Relaxed structures: Fm-3m Pt(100) on P63/mmc NiSb(10-11)

3 cells of Pt(100) on 1 of NiSb(10-11), with [001] along [1-210]; the film is strained by +3.8% and −0.5% in the plane and −2.4% along its normal. The learned potential PET-MAD placed the film on the substrate, for up to three pairs of terminations. DFT then relaxed up to 6 Å on each side of the interface, with the rest of the substrate held and the rest of the film rigid, and the same atoms of each slab alone.

The interface (Ni10Pt18Sb10), relaxed in r2SCAN+rVV10:
38
Lattice="3.9148 0 0 -1.9574 6.1253 0 0 0 38.4" pbc="T T F"
Sb 1.954 5.315 7.297
Ni 1.955 0.815 7.761
Sb -0.002 2.404 7.754
Ni -0.005 4.741 8.973
Sb 1.956 0.947 10.2
Ni -0.002 2.616 10.379
Sb 1.955 4.325 10.581
Ni -0.001 0.496 11.819
Sb 0 2.809 12.97
Ni 1.957 4.497 13.205
Sb 1.957 0.059 13.441
Ni 1.957 2.372 14.617
Sb 1.956 4.677 15.804
Ni 1.957 0.224 16.026
Sb 0.001 1.927 16.255
Ni 0.003 4.248 17.446
Sb 1.961 0.438 18.64
Ni 0.002 2.143 18.808
Sb 1.959 3.729 19.106
Ni 0.004 0.01 20.04
Pt 0 2.176 21.451
Pt 1.959 0.144 21.609
Pt 1.957 4.136 21.623
Pt 0.002 0.119 23.512
Pt 1.959 2.154 23.517
Pt 0.003 4.175 23.533
Pt 1.958 0.106 25.428
Pt 0.002 2.144 25.438
Pt 1.96 4.198 25.437
Pt 0.002 0.109 27.324
Pt 1.959 2.151 27.324
Pt 0.002 4.193 27.324
Pt 1.961 0.108 29.238
Pt 0.004 2.15 29.238
Pt 1.961 4.191 29.238
Pt 0.005 0.108 31.104
Pt 1.962 2.15 31.104
Pt 0.005 4.192 31.104

The strained slab of Fm-3m Pt(100) alone (Pt18), relaxed in r2SCAN+rVV10:
18
Lattice="3.9148 0 0 -1.9574 6.1253 0 0 0 23.04" pbc="T T F"
Pt 1.963 0.123 6.82
Pt 0.005 2.165 6.82
Pt 1.963 4.207 6.82
Pt 0.005 0.123 8.675
Pt 1.962 2.164 8.675
Pt 0.005 4.206 8.675
Pt 1.962 0.122 10.57
Pt 0.004 2.164 10.57
Pt 1.962 4.206 10.57
Pt 0.004 0.122 12.477
Pt 1.962 2.164 12.477
Pt 0.004 4.206 12.477
Pt 1.964 0.12 14.391
Pt 0.007 2.162 14.391
Pt 1.964 4.204 14.391
Pt 0.008 0.121 16.257
Pt 1.965 2.163 16.257
Pt 0.007 4.204 16.257

The interface (Ni10Pt18Sb10), relaxed in r2SCAN+rVV10:
38
Lattice="3.9148 0 0 -1.9574 6.1253 0 0 0 38.4" pbc="T T F"
Ni 1.956 3.012 7.253
Sb 1.956 5.324 7.967
Ni 1.957 0.762 8.426
Sb -0.002 2.412 8.542
Ni -0.005 4.76 9.722
Sb 1.957 0.933 10.941
Ni 0 2.634 11.128
Sb 1.956 4.324 11.338
Ni 0 0.496 12.536
Sb 0 2.809 13.713
Ni 1.957 4.497 13.948
Sb 1.957 0.059 14.183
Ni 1.954 2.368 15.385
Sb 1.96 4.698 16.504
Ni 1.959 0.248 16.785
Sb 0 1.939 17.061
Ni 0.004 4.263 18.149
Sb 1.963 0.416 19.426
Ni 0.008 2.13 19.63
Sb 1.962 3.843 19.779
Pt 1.965 6.033 21.261
Pt 1.968 1.963 21.648
Pt 0.005 4.004 21.699
Pt 0.004 6.039 23.513
Pt 0.008 1.891 23.564
Pt 1.962 4.017 23.599
Pt 1.965 1.934 25.473
Pt 0.003 3.979 25.489
Pt 1.961 6.023 25.488
Pt 0.005 1.933 27.372
Pt 1.962 3.975 27.372
Pt 0.005 6.017 27.372
Pt 1.964 1.932 29.286
Pt 0.007 3.974 29.286
Pt 1.964 6.016 29.286
Pt 0.008 1.932 31.151
Pt 1.965 3.974 31.151
Pt 0.008 6.016 31.151
